Relaxed point defects in TaMg2Cu3O6 (C2/m)

Each is one defect in a periodic cell, named by the atoms that it adds and removes. Nearby atoms may have rearranged, and its site needn't be the most stable one. Unless it was free, the lattice is the bulk crystal's, which may come from another functional.

Cu in place of one O atom (Cu25Mg16O47Ta8, charge -1), loosely relaxed in r2SCAN:
96
Lattice="-10.6809 0 0.0003 1.7828 9.2387 -5.7262 1.7828 -9.2387 -5.7262" pbc="T T T"
Ta -7.02 0 -11.004
O -2.595 -1.498 -10.461
O -2.594 1.499 -10.461
O 2.656 -1.642 -10.412
O -0.049 0 -10.399
O 2.655 1.642 -10.412
Cu -4.464 -0.007 -9.681
Cu 2.626 -4.537 -8.609
Cu 0.102 -3.063 -8.602
Cu -5.301 -2.904 -8.645
Cu 2.6 -1.585 -8.565
Cu -2.668 -1.526 -8.615
Cu 0.03 0.001 -8.558
Cu -2.672 1.523 -8.616
Cu 2.596 1.587 -8.565
Cu -5.303 2.899 -8.644
Cu 0.105 3.062 -8.601
Cu 2.626 4.537 -8.609
Cu -6.26 0.004 -8.403
O -5.306 -6.061 -6.812
O -0.016 -6.07 -6.801
O -7.933 -4.602 -6.777
O -2.58 -4.613 -6.791
O -5.367 -3.101 -6.803
O -0.017 -3.101 -6.759
O -2.695 -1.463 -6.777
O -2.695 1.463 -6.777
O -5.367 3.101 -6.802
O -0.016 3.101 -6.758
O -7.933 4.603 -6.776
O -2.58 4.613 -6.792
O -5.304 6.061 -6.813
O -0.016 6.071 -6.801
O -8.101 -1.473 -6.712
O -5.279 0 -6.694
O 0.061 0 -6.714
O -8.102 1.474 -6.712
Mg -6.181 -7.648 -5.933
Mg -6.181 7.647 -5.94
Mg -0.814 -7.702 -5.773
Mg -8.874 -6.165 -5.767
Ta -6.213 -4.597 -5.77
Ta -0.862 -4.61 -5.753
Mg -3.544 -3.071 -5.776
Mg -3.544 3.071 -5.776
Ta -6.212 4.596 -5.77
Ta -0.862 4.611 -5.755
Mg -8.873 6.165 -5.767
Mg -0.814 7.702 -5.772
Mg -3.52 -6.136 -5.737
Mg -8.905 -3.063 -5.695
Mg -6.23 -1.533 -5.734
Mg -0.9 -1.525 -5.7
Ta -3.585 0 -5.72
Mg -6.23 1.533 -5.733
Mg -0.9 1.525 -5.7
Mg -8.905 3.063 -5.694
Mg -3.519 6.136 -5.736
Ta 1.753 0 -5.633
O -7.025 -6.07 -4.749
O -1.718 -6.09 -4.721
O -4.494 -4.597 -4.739
O 0.84 -4.612 -4.72
O -7.062 -3.12 -4.731
O -1.749 -3.132 -4.732
O -4.399 -1.519 -4.703
O -7.166 0 -4.702
O -4.399 1.518 -4.703
O -7.061 3.12 -4.73
O -1.748 3.132 -4.733
O -4.493 4.597 -4.739
O 0.84 4.612 -4.72
O -7.024 6.07 -4.749
O -1.718 6.09 -4.721
O 0.895 -1.486 -4.611
O -1.887 0 -4.641
O 0.895 1.486 -4.61
Cu -4.433 -4.572 -2.901
Cu -7.002 -3.105 -2.907
Cu -1.757 -3.071 -2.9
Cu -4.418 -1.594 -2.872
Cu -7.051 0.001 -2.889
Cu -4.417 1.594 -2.872
Cu -7.003 3.105 -2.906
Cu -1.757 3.072 -2.9
Cu -4.432 4.573 -2.901
Cu 0.753 -1.375 -2.751
Cu -1.618 -0.001 -2.771
Cu 0.756 1.374 -2.75
O -6.969 0 -1.073
O -4.431 -1.49 -1.036
O -4.431 1.49 -1.037
O -9.81 -1.414 -0.899
O -1.599 0 -0.906
O -9.809 1.414 -0.897
Ta -5.258 0 -0.018

Cu in place of one O atom (Cu25Mg16O47Ta8, charge -3), loosely relaxed in r2SCAN:
96
Lattice="-10.6809 0 0.0003 1.7828 9.2387 -5.7262 1.7828 -9.2387 -5.7262" pbc="T T T"
Ta -1.69 0.002 -11.435
Ta -6.958 0 -10.907
O -2.486 -1.54 -10.472
O -2.482 1.544 -10.474
O 2.618 -1.646 -10.407
O -0.014 0 -10.393
O 2.618 1.647 -10.404
Cu -4.665 -0.008 -9.583
Cu -5.402 2.206 -8.754
Cu -5.408 -2.219 -8.744
Cu 2.577 -4.496 -8.621
Cu 0.167 -3.045 -8.62
Cu 2.578 -1.632 -8.551
Cu -2.796 -1.467 -8.633
Cu -2.801 1.464 -8.635
Cu 0.168 3.05 -8.621
Cu 2.568 4.495 -8.622
Cu 0.077 0.002 -8.546
Cu 2.576 1.629 -8.55
Cu -6.372 -0.001 -8.248
O -5.393 -3.103 -6.873
O -5.394 3.098 -6.874
O -5.306 -6.089 -6.81
O 0.009 -6.068 -6.828
O -7.959 -4.576 -6.797
O -2.566 -4.615 -6.849
O -0.006 -3.079 -6.766
O -2.701 -1.436 -6.777
O -2.701 1.435 -6.778
O -0.005 3.08 -6.766
O -7.96 4.576 -6.799
O -2.565 4.614 -6.849
O -5.303 6.092 -6.812
O 0.007 6.067 -6.828
O -8.139 -1.462 -6.682
O 0.066 0.001 -6.69
O -8.138 1.463 -6.681
O -7.982 -7.824 -6.564
O -5.285 0.001 -6.6
O -7.983 7.824 -6.566
Mg -3.563 -3.069 -5.858
Mg -3.564 3.069 -5.859
Mg -0.794 -7.714 -5.788
Mg -6.162 -7.618 -5.78
Mg -3.496 -6.131 -5.782
Ta -6.205 -4.577 -5.815
Ta -0.853 -4.61 -5.798
Ta -6.203 4.576 -5.82
Ta -0.854 4.608 -5.797
Mg -3.497 6.131 -5.779
Mg -6.163 7.618 -5.789
Mg -0.795 7.715 -5.791
Mg -8.849 -6.159 -5.736
Mg -8.9 -3.062 -5.674
Mg -6.225 -1.552 -5.737
Mg -0.904 -1.523 -5.7
Ta -3.584 0.001 -5.688
Mg -0.905 1.524 -5.701
Mg -6.225 1.553 -5.735
Mg -8.9 3.063 -5.674
Mg -8.849 6.159 -5.738
Ta -8.929 0 -5.583
O -1.703 -6.067 -4.751
O -4.466 -4.582 -4.793
O -1.759 -3.14 -4.772
O -1.759 3.138 -4.772
O -4.465 4.582 -4.793
O -7.049 -5.923 -4.737
O 0.824 -4.604 -4.732
O -7.053 -3.09 -4.733
O -4.384 -1.554 -4.699
O -7.174 0 -4.659
O -4.383 1.554 -4.699
O -7.053 3.091 -4.731
O 0.824 4.605 -4.731
O -7.05 5.921 -4.738
O -1.704 6.067 -4.75
O 0.877 -1.487 -4.567
O -1.864 0 -4.612
O 0.878 1.488 -4.567
Cu -4.366 -4.54 -2.959
Cu -4.371 4.54 -2.96
Cu -1.78 -3.115 -2.935
Cu -7.008 -3.04 -2.907
Cu -4.377 -1.613 -2.875
Cu -4.37 1.613 -2.876
Cu -7.013 3.047 -2.905
Cu -1.777 3.102 -2.934
Cu -7.099 -0.002 -2.832
Cu 0.788 -1.36 -2.696
Cu -1.579 0.005 -2.75
Cu 0.787 1.364 -2.694
O -4.396 -1.473 -1.052
O -4.393 1.473 -1.054
O -6.978 0 -1.01
O -1.551 0.001 -0.899

Cu in place of one O atom (Cu25Mg16O47Ta8, charge +2, atomic moments summing to 0.7 μB), loosely relaxed in r2SCAN:
96
Lattice="-10.6809 0 0.0003 1.7828 9.2387 -5.7262 1.7828 -9.2387 -5.7262" pbc="T T T"
O -2.63 -1.457 -10.466
O -0.153 -0.014 -10.463
O 2.724 -1.501 -10.405
O -5.374 0.025 -10.446
O 2.693 1.467 -10.411
Cu -3.385 0.45 -9.551
Cu -2.666 -4.581 -8.601
Cu -5.34 -3.116 -8.607
Cu -0.03 -3.116 -8.59
Cu -2.573 -1.67 -8.609
Cu -7.941 -1.554 -8.573
Cu -5.564 -0.005 -8.584
Cu -0.163 0.069 -8.613
Cu -7.988 1.507 -8.583
Cu -5.219 2.988 -8.62
Cu 0.026 3.124 -8.597
Cu -2.66 4.584 -8.596
Cu -2.216 2.086 -8.47
O -7.944 -4.634 -6.752
O -2.582 -4.565 -6.772
O -5.382 -3.156 -6.772
O -0.027 -3.122 -6.757
O -2.694 -1.487 -6.782
O -5.291 -0.002 -6.768
O 0.06 0.01 -6.779
O -8.036 1.483 -6.757
O -5.352 3.119 -6.78
O -0.036 3.126 -6.762
O -7.945 4.603 -6.762
O -2.588 4.579 -6.759
O -5.352 6.107 -6.759
O -5.33 -6.133 -6.735
O -0.062 -6.114 -6.732
O -8.034 -1.498 -6.749
O -2.691 1.494 -6.725
O -0.027 6.088 -6.737
Mg -6.371 -7.65 -5.943
Mg -3.528 -6.039 -5.782
Ta -3.553 0.012 -5.771
Ta -6.23 4.587 -5.765
Mg -6.258 7.666 -5.759
Mg -0.912 -7.68 -5.684
Mg 1.752 -6.156 -5.707
Ta -6.246 -4.602 -5.731
Ta -0.875 -4.584 -5.731
Mg -3.557 -3.059 -5.731
Mg 1.782 -3.074 -5.721
Mg -6.229 -1.533 -5.721
Mg -0.894 -1.528 -5.719
Ta 1.774 -0.007 -5.749
Mg -6.233 1.524 -5.718
Mg -0.887 1.521 -5.68
Mg -8.892 3.063 -5.722
Mg -3.56 3.06 -5.678
Ta -0.876 4.596 -5.706
Mg -8.887 6.135 -5.723
Mg -3.564 6.072 -5.712
Mg -0.853 7.644 -5.665
O -7.077 -6.141 -4.735
O -1.767 -6.089 -4.701
O -4.515 -4.613 -4.701
O 0.826 -4.611 -4.696
O -7.078 -3.149 -4.69
O -1.743 -3.133 -4.682
O -4.42 -1.489 -4.737
O 0.921 -1.477 -4.704
O -7.202 -0.004 -4.691
O -1.869 -0.023 -4.685
O -4.431 1.453 -4.68
O 0.927 1.478 -4.714
O -7.067 3.135 -4.697
O -1.734 3.128 -4.67
O -4.526 4.598 -4.701
O 0.833 4.6 -4.695
O -7.069 6.091 -4.717
O -1.764 6.09 -4.697
Cu 0.877 -4.605 -2.865
Cu -7.122 -3.109 -2.862
Cu -4.437 -1.533 -2.918
Cu 0.853 -1.535 -2.871
Cu -7.053 0.052 -2.862
Cu 0.803 1.543 -2.895
Cu -7.07 3.086 -2.858
Cu -9.789 4.597 -2.861
Cu -1.755 -3.078 -2.846
Cu -1.799 -0.044 -2.849
Cu -4.58 1.502 -2.843
Cu -1.762 3.082 -2.836
O -4.431 -1.623 -1.082
O -9.935 1.483 -1.068
O -9.842 -1.477 -1.031
O -1.766 -0.023 -1
O -7.071 0.056 -0.999
O -4.578 1.538 -0.97
Ta -5.255 -0.138 -0.244
Ta -0.054 -0.015 -0.016

Cu in place of one O atom (Cu25Mg16O47Ta8, charge -2, atomic moments summing to 0.7 μB), loosely relaxed in r2SCAN:
96
Lattice="-10.6809 0 0.0003 1.7828 9.2387 -5.7262 1.7828 -9.2387 -5.7262" pbc="T T T"
Ta -1.687 0 -11.449
Ta -6.987 0 -10.949
O -2.528 -1.526 -10.468
O -2.528 1.526 -10.469
O 2.637 -1.648 -10.405
O -0.025 0 -10.394
O 2.638 1.648 -10.404
Cu -4.618 0 -9.597
Cu -5.382 -2.317 -8.719
Cu -5.38 2.316 -8.718
Cu 2.585 -4.516 -8.613
Cu 0.137 -3.06 -8.615
Cu 2.581 -1.634 -8.554
Cu -2.737 -1.473 -8.628
Cu -2.739 1.473 -8.628
Cu 2.581 1.633 -8.553
Cu 0.138 3.063 -8.615
Cu 2.582 4.516 -8.613
Cu 0.052 -0.002 -8.549
Cu -6.36 -0.001 -8.282
O -5.392 -3.099 -6.86
O -5.392 3.098 -6.859
O -5.3 -6.08 -6.813
O 0 -6.068 -6.82
O -7.951 -4.586 -6.787
O -2.565 -4.618 -6.833
O -0.008 -3.088 -6.765
O -2.704 -1.44 -6.781
O -2.704 1.44 -6.782
O -0.007 3.088 -6.765
O -7.95 4.588 -6.788
O -2.564 4.617 -6.832
O -5.299 6.08 -6.814
O 0.001 6.068 -6.82
O -8.123 -1.467 -6.694
O 0.063 0 -6.699
O -8.122 1.467 -6.693
O -8 -7.826 -6.587
O -5.291 0 -6.621
O -8 7.827 -6.586
Mg -0.799 -7.706 -5.781
Mg -6.166 -7.631 -5.847
Mg -3.505 -6.132 -5.765
Ta -6.205 -4.583 -5.804
Ta -0.856 -4.609 -5.781
Mg -3.559 -3.072 -5.843
Mg -3.559 3.072 -5.843
Ta -6.205 4.584 -5.804
Ta -0.856 4.609 -5.781
Mg -3.505 6.132 -5.764
Mg -6.165 7.63 -5.847
Mg -0.799 7.707 -5.782
Mg -8.853 -6.157 -5.748
Mg -8.901 -3.064 -5.679
Mg -6.227 -1.55 -5.72
Mg -0.904 -1.525 -5.703
Ta -3.588 0 -5.688
Mg -6.227 1.549 -5.719
Mg -0.904 1.525 -5.704
Mg -8.9 3.064 -5.678
Mg -8.853 6.157 -5.748
Ta -8.929 0 -5.6
O -4.473 -4.582 -4.778
O -1.758 -3.137 -4.763
O -1.757 3.136 -4.763
O -4.473 4.582 -4.778
O -1.709 -6.077 -4.74
O -7.027 -5.986 -4.742
O 0.829 -4.607 -4.724
O -7.057 -3.107 -4.729
O -4.386 -1.546 -4.7
O -7.176 -0.001 -4.671
O -4.386 1.545 -4.699
O -7.057 3.107 -4.728
O 0.83 4.607 -4.723
O -7.026 5.985 -4.741
O -1.708 6.077 -4.74
O 0.883 -1.487 -4.585
O -1.874 0 -4.62
O 0.883 1.487 -4.586
Cu -4.37 -4.531 -2.943
Cu -7.006 -3.058 -2.905
Cu -1.782 -3.106 -2.926
Cu -4.38 -1.616 -2.872
Cu -7.096 -0.002 -2.85
Cu -4.376 1.616 -2.872
Cu -7.008 3.06 -2.905
Cu -1.783 3.1 -2.926
Cu -4.371 4.532 -2.943
Cu -1.585 0.002 -2.754
Cu 0.783 -1.368 -2.716
Cu 0.782 1.37 -2.717
O -4.405 -1.477 -1.045
O -6.974 -0.001 -1.032
O -4.404 1.477 -1.045
O -1.56 0 -0.895

Cu in place of one Mg atom (Cu25Mg15O48Ta8, charge -1), relaxed in r2SCAN:
96
Lattice="-10.6809 0 0.0003 1.7828 9.2387 -5.7262 1.7828 -9.2387 -5.7262" pbc="T T T"
O -2.638 -1.492 -10.429
O 2.712 -1.501 -10.446
O -5.405 0.013 -10.415
O -0.068 -0.016 -10.429
O 2.622 1.387 -10.367
O -2.615 1.482 -10.425
Cu -7.991 -4.55 -8.625
Cu -2.64 -4.617 -8.581
Cu -5.35 -3.091 -8.556
Cu 0.013 -3.087 -8.608
Cu -7.998 -1.527 -8.608
Cu -2.665 -1.543 -8.596
Cu -5.349 0.005 -8.582
Cu 0.02 -0.012 -8.595
Cu -2.674 1.543 -8.593
Cu 2.624 1.499 -8.555
Cu 0.014 3.089 -8.605
Cu -5.29 3.057 -8.548
O -0.158 -6.128 -6.828
O -7.882 -4.5 -6.812
O -0.013 -3.135 -6.773
O -8.042 -1.467 -6.765
O -2.705 -1.476 -6.765
O 0.071 -0.011 -6.759
O -2.706 1.486 -6.76
O -0.026 3.129 -6.775
O -2.617 4.623 -6.765
O -0.038 6.107 -6.785
O -5.381 -6.11 -6.749
O -2.605 -4.608 -6.75
O -5.358 -3.129 -6.724
O -5.275 0 -6.748
O -8.029 1.501 -6.728
O -5.378 3.135 -6.722
O -7.932 4.624 -6.725
O -5.382 6.098 -6.738
Cu 1.753 -6.185 -5.758
Ta -0.887 4.623 -5.768
Ta 1.782 -9.183 -5.728
Mg -6.219 -7.701 -5.722
Mg -0.903 -7.707 -5.734
Mg -3.558 -6.133 -5.73
Ta -6.271 -4.645 -5.707
Ta -0.841 -4.645 -5.74
Mg -3.557 -3.101 -5.729
Mg 1.784 -3.075 -5.728
Mg -6.222 -1.556 -5.727
Mg -0.891 -1.558 -5.73
Ta -3.557 -0.008 -5.728
Ta 1.784 -0.004 -5.727
Mg -6.226 1.536 -5.71
Mg -0.888 1.536 -5.748
Mg -3.559 3.078 -5.731
Mg 1.783 3.084 -5.728
Ta -6.229 4.624 -5.684
Mg -3.559 6.161 -5.729
Mg 1.782 6.179 -5.727
Mg -6.247 7.705 -5.723
Mg -0.871 7.705 -5.733
O -1.735 -6.114 -4.708
O -4.507 -4.609 -4.704
O -7.098 -3.13 -4.682
O -1.756 -3.13 -4.73
O -4.408 -1.476 -4.692
O 0.927 -1.467 -4.691
O -7.184 -0.01 -4.697
O -1.839 0 -4.71
O -4.408 1.486 -4.699
O 0.914 1.5 -4.729
O -7.089 3.128 -4.681
O -1.741 3.132 -4.738
O -4.498 4.622 -4.691
O 0.814 4.623 -4.726
O -7.079 6.109 -4.668
O -1.736 6.097 -4.718
O -6.97 -6.124 -4.634
O 0.772 -4.498 -4.639
Cu -4.468 -4.616 -2.874
Cu -1.76 -3.091 -2.897
Cu -4.45 -1.539 -2.86
Cu -7.14 -0.011 -2.861
Cu -1.772 0.003 -2.874
Cu -9.737 1.498 -2.903
Cu -4.441 1.542 -2.865
Cu -7.131 3.092 -2.851
Cu -1.843 3.053 -2.915
Cu 0.878 -4.546 -2.826
Cu -7.133 -3.08 -2.848
Cu 0.882 -1.53 -2.848
O -9.74 1.386 -1.091
O -9.83 -1.501 -1.01
O -4.481 -1.492 -1.027
O -7.052 -0.014 -1.026
O -1.713 0.012 -1.041
O -4.504 1.48 -1.033
Ta -5.344 -0.002 -0.002

Cu in place of one Ta atom (Cu25Mg16O48Ta7, charge -4), relaxed in r2SCAN:
96
Lattice="-10.6809 0 0.0003 1.7828 9.2387 -5.7262 1.7828 -9.2387 -5.7262" pbc="T T T"
O 2.61 -1.66 -10.369
O -2.627 -1.501 -10.443
O -5.268 0 -10.369
O -0.093 0 -10.408
O -2.627 1.501 -10.443
O 2.611 1.658 -10.371
Cu 0.062 -3.054 -8.6
Cu -5.363 -3.046 -8.558
Cu 2.618 -1.631 -8.593
Cu -2.75 -1.505 -8.611
Cu -5.244 0 -8.589
Cu 0.051 0 -8.591
Cu -2.751 1.504 -8.611
Cu 2.619 1.628 -8.594
Cu -5.364 3.045 -8.559
Cu 0.062 3.051 -8.6
O -0.058 -6.049 -6.803
O -2.61 -4.604 -6.76
O -0.031 -3.11 -6.762
O -2.711 -1.487 -6.77
O 0.066 0 -6.755
O -2.711 1.487 -6.769
O -0.031 3.11 -6.763
O -2.61 4.604 -6.762
O -0.056 6.048 -6.803
O -5.351 -6.074 -6.746
O -7.938 -4.582 -6.743
O -5.366 -3.104 -6.722
O -8.033 -1.481 -6.745
O -5.279 0 -6.731
O -8.033 1.48 -6.747
O -5.365 3.103 -6.723
O -7.938 4.581 -6.742
O -5.352 6.075 -6.746
Mg -6.32 -7.761 -5.722
Mg -0.794 -7.761 -5.739
Mg -8.896 -6.261 -5.728
Mg -3.556 -6.158 -5.731
Ta -6.245 -4.638 -5.733
Ta -0.87 -4.639 -5.724
Mg -3.556 -3.086 -5.729
Mg 1.784 -3.071 -5.728
Mg -6.226 -1.54 -5.713
Mg -0.887 -1.541 -5.741
Ta -8.893 0 -5.733
Ta -3.555 -0.001 -5.738
Mg -6.226 1.539 -5.714
Mg -0.887 1.541 -5.741
Mg -8.896 3.069 -5.728
Mg -3.556 3.087 -5.729
Ta -6.244 4.638 -5.732
Ta -0.871 4.639 -5.724
Mg -3.556 6.157 -5.731
Mg -8.896 6.261 -5.728
Mg -6.32 7.761 -5.722
Mg -0.795 7.762 -5.737
O -1.762 -6.076 -4.711
O -7.057 -6.05 -4.654
O -4.504 -4.605 -4.699
O 0.825 -4.582 -4.715
O -7.081 -3.11 -4.694
O -1.748 -3.105 -4.734
O -4.398 -1.483 -4.695
O 0.923 -1.477 -4.714
O -7.178 0 -4.7
O -1.838 0 -4.731
O -4.398 1.482 -4.696
O 0.923 1.476 -4.714
O -7.081 3.109 -4.693
O -1.748 3.103 -4.733
O -4.503 4.605 -4.698
O 0.825 4.581 -4.715
O -7.056 6.049 -4.652
O -1.762 6.076 -4.71
Cu -9.787 -4.617 -2.865
Cu -4.447 -4.62 -2.867
Cu -7.177 -3.053 -2.857
Cu -1.748 -3.043 -2.898
Cu -9.734 -1.633 -2.867
Cu -4.357 -1.501 -2.853
Cu -7.16 0 -2.864
Cu -1.869 0 -2.872
Cu -4.359 1.501 -2.854
Cu -9.735 1.633 -2.867
Cu -1.749 3.043 -2.898
Cu -7.174 3.053 -2.857
Cu -4.446 4.62 -2.866
Cu 0.893 4.618 -2.865
O -9.725 -1.66 -1.09
O -1.845 -0.001 -1.091
O -9.724 1.662 -1.09
O -4.485 -1.502 -1.021
O -7.019 -0.001 -1.048
O -4.485 1.503 -1.022
Ta -5.336 0.001 -0.006
Cu 0 0 -0.005

Mg in place of one O atom (Cu24Mg17O47Ta8, charge +2), loosely relaxed in r2SCAN:
96
Lattice="-10.6809 0 0.0003 1.7828 9.2387 -5.7262 1.7828 -9.2387 -5.7262" pbc="T T T"
Ta 3.433 0 -11.437
O 2.608 -1.524 -10.443
O -0.138 0.001 -10.425
O 2.607 1.523 -10.444
O -2.699 -1.4 -10.307
O -2.7 1.405 -10.304
Cu -5.955 -0.001 -8.989
Mg -3.485 0.02 -8.705
Cu -5.364 -3.078 -8.631
Cu 0.021 -3.14 -8.607
Cu -2.32 -2.201 -8.578
Cu 2.637 -1.504 -8.607
Cu 0.032 0 -8.593
Cu 2.638 1.505 -8.607
Cu -2.3 2.226 -8.579
Cu -5.372 3.074 -8.631
Cu 0.03 3.144 -8.607
O -5.16 -0.001 -6.961
O -2.722 -1.426 -6.872
O -2.728 1.412 -6.888
O -5.378 -6.104 -6.768
O -0.072 -6.096 -6.787
O -7.973 -4.615 -6.776
O -2.611 -4.615 -6.795
O -5.388 -3.126 -6.804
O -0.039 -3.123 -6.774
O -8.062 -1.467 -6.769
O 0.099 0 -6.759
O -8.061 1.466 -6.769
O -5.388 3.125 -6.804
O -0.037 3.124 -6.774
O -7.971 4.616 -6.776
O -2.609 4.615 -6.795
O -5.377 6.104 -6.769
O -0.072 6.093 -6.785
Ta -6.258 -4.588 -5.766
Mg -3.576 -3.071 -5.788
Mg -6.232 -1.524 -5.822
Mg -0.893 -1.521 -5.75
Mg -6.232 1.523 -5.821
Mg -0.892 1.519 -5.756
Mg -3.576 3.069 -5.792
Ta -6.258 4.588 -5.764
Mg -0.963 -7.672 -5.74
Mg -6.237 -7.636 -5.731
Mg 1.754 -6.151 -5.736
Mg -3.591 -6.125 -5.747
Ta -0.899 -4.605 -5.738
Mg 1.769 -3.066 -5.733
Ta -8.898 0 -5.667
Ta -3.586 -0.004 -5.703
Mg 1.771 3.066 -5.734
Ta -0.898 4.603 -5.734
Mg -3.59 6.123 -5.749
Mg 1.755 6.152 -5.736
Mg -6.237 7.636 -5.734
Mg -0.961 7.671 -5.741
O -7.106 -6.074 -4.73
O -1.787 -6.085 -4.716
O -4.535 -4.595 -4.73
O 0.799 -4.613 -4.713
O -7.083 -3.118 -4.722
O -1.778 -3.109 -4.743
O -4.444 -1.489 -4.744
O 0.922 -1.486 -4.665
O -7.138 0 -4.719
O -1.857 0.002 -4.723
O -4.44 1.487 -4.747
O 0.923 1.485 -4.666
O -7.083 3.118 -4.721
O -1.78 3.102 -4.746
O -4.534 4.595 -4.732
O 0.801 4.611 -4.712
O -7.103 6.074 -4.73
O -1.788 6.084 -4.716
Cu 0.854 -4.62 -2.88
Cu -4.449 -4.543 -2.9
Cu -7.113 -3.057 -2.884
Cu -1.822 -3.084 -2.899
Cu -4.529 -1.552 -2.895
Cu -7.154 -0.001 -2.853
Cu -1.805 0.004 -2.877
Cu -4.523 1.549 -2.896
Cu -7.115 3.058 -2.883
Cu -1.824 3.073 -2.901
Cu -4.451 4.552 -2.9
Cu 0.854 4.618 -2.879
Cu -9.748 -1.452 -2.812
Cu -9.749 1.451 -2.813
O -4.566 -1.501 -1.039
O -7.142 0 -0.973
O -1.803 -0.001 -1.023
O -4.566 1.501 -1.04
O -9.818 -1.419 -0.943
O -9.818 1.419 -0.944
Ta -5.366 0.001 -0.052

Mg in place of one O atom (Cu24Mg17O47Ta8, charge +4), loosely relaxed in r2SCAN:
96
Lattice="-10.6809 0 0.0003 1.7828 9.2387 -5.7262 1.7828 -9.2387 -5.7262" pbc="T T T"
O -2.546 -1.414 -10.507
O -5.39 0.02 -10.456
O -0.165 -0.01 -10.49
O 2.72 -1.519 -10.435
O 2.689 1.443 -10.415
Cu -2.585 -1.528 -8.668
Cu -5.584 -0.533 -8.669
Cu -5.749 3.875 -8.656
Cu -5.319 -3.165 -8.604
Cu 0.041 -3.112 -8.629
Cu -7.987 -1.593 -8.605
Cu -0.068 0.032 -8.643
Cu 2.658 1.497 -8.588
Cu 0.19 3.224 -8.647
Cu -2.534 4.501 -8.613
Cu -1.705 1.959 -8.307
Mg -4.627 1.702 -8.12
O -2.96 1.494 -6.997
O -5.271 0.064 -6.887
O -5.37 3.096 -6.86
O -0.035 -6.108 -6.772
O -2.535 -4.542 -6.836
O -5.365 -3.224 -6.766
O 0.026 -3.127 -6.796
O -8.017 -1.519 -6.778
O -2.683 -1.444 -6.832
O 0.095 0.025 -6.801
O -8.001 1.475 -6.758
O 0.009 3.109 -6.804
O -2.554 4.543 -6.779
O -7.945 4.611 -6.772
O 0.013 6.04 -6.787
O -5.333 6.147 -6.76
O -5.337 -6.175 -6.702
O -7.879 -4.702 -6.701
Mg -6.377 -7.703 -5.922
Mg -3.475 -6.019 -5.92
Ta -0.838 -4.581 -5.781
Mg -3.524 -3.078 -5.796
Mg -6.223 -1.556 -5.801
Mg -0.855 -1.53 -5.785
Ta -8.864 -0.026 -5.757
Ta -6.224 4.616 -5.774
Mg -0.899 -7.686 -5.72
Mg 1.759 -6.19 -5.703
Ta -6.203 -4.645 -5.658
Mg -8.864 -3.093 -5.744
Ta -3.532 -0.025 -5.748
Mg -8.856 3.06 -5.721
Mg -3.527 3.073 -5.67
Ta -0.837 4.595 -5.719
Mg -8.869 6.135 -5.723
Mg -3.528 6.051 -5.742
Mg -0.809 7.623 -5.733
Mg -6.219 7.713 -5.715
Mg -6.253 1.524 -5.637
Mg -0.764 1.532 -5.638
O -4.434 -1.495 -4.823
O -1.843 0.046 -4.767
O -4.508 4.589 -4.755
O -1.751 -6.077 -4.748
O -4.436 -4.659 -4.712
O 0.848 -4.616 -4.704
O -7.05 -3.136 -4.681
O -1.72 -3.11 -4.739
O 0.942 -1.48 -4.721
O -7.158 -0.042 -4.697
O -4.406 1.457 -4.722
O 1.004 1.464 -4.701
O -1.708 3.07 -4.731
O -7.035 3.161 -4.69
O 0.842 4.579 -4.677
O -7.041 6.084 -4.716
O -1.729 6.081 -4.739
O -6.954 -6.227 -4.566
Cu -4.424 -1.507 -2.996
Cu 0.81 -4.552 -2.871
Cu -1.704 -3.126 -2.9
Cu -7.128 -2.964 -2.86
Cu 0.878 -1.547 -2.886
Cu -7.022 0.04 -2.857
Cu -1.791 0.047 -2.902
Cu -4.528 1.475 -2.866
Cu 0.844 1.563 -2.886
Cu -1.719 3.046 -2.882
Cu -4.418 4.663 -2.931
Cu -7.09 3.071 -2.84
Cu -9.754 4.517 -2.829
O -4.363 -1.672 -1.172
O -9.922 1.491 -1.058
O -9.818 -1.489 -1.047
O -1.753 -0.029 -1.049
O -7.025 0.084 -0.985
O -4.563 1.509 -0.99
Ta -5.202 -0.229 -0.317
Ta -0.037 -0.029 -0.04
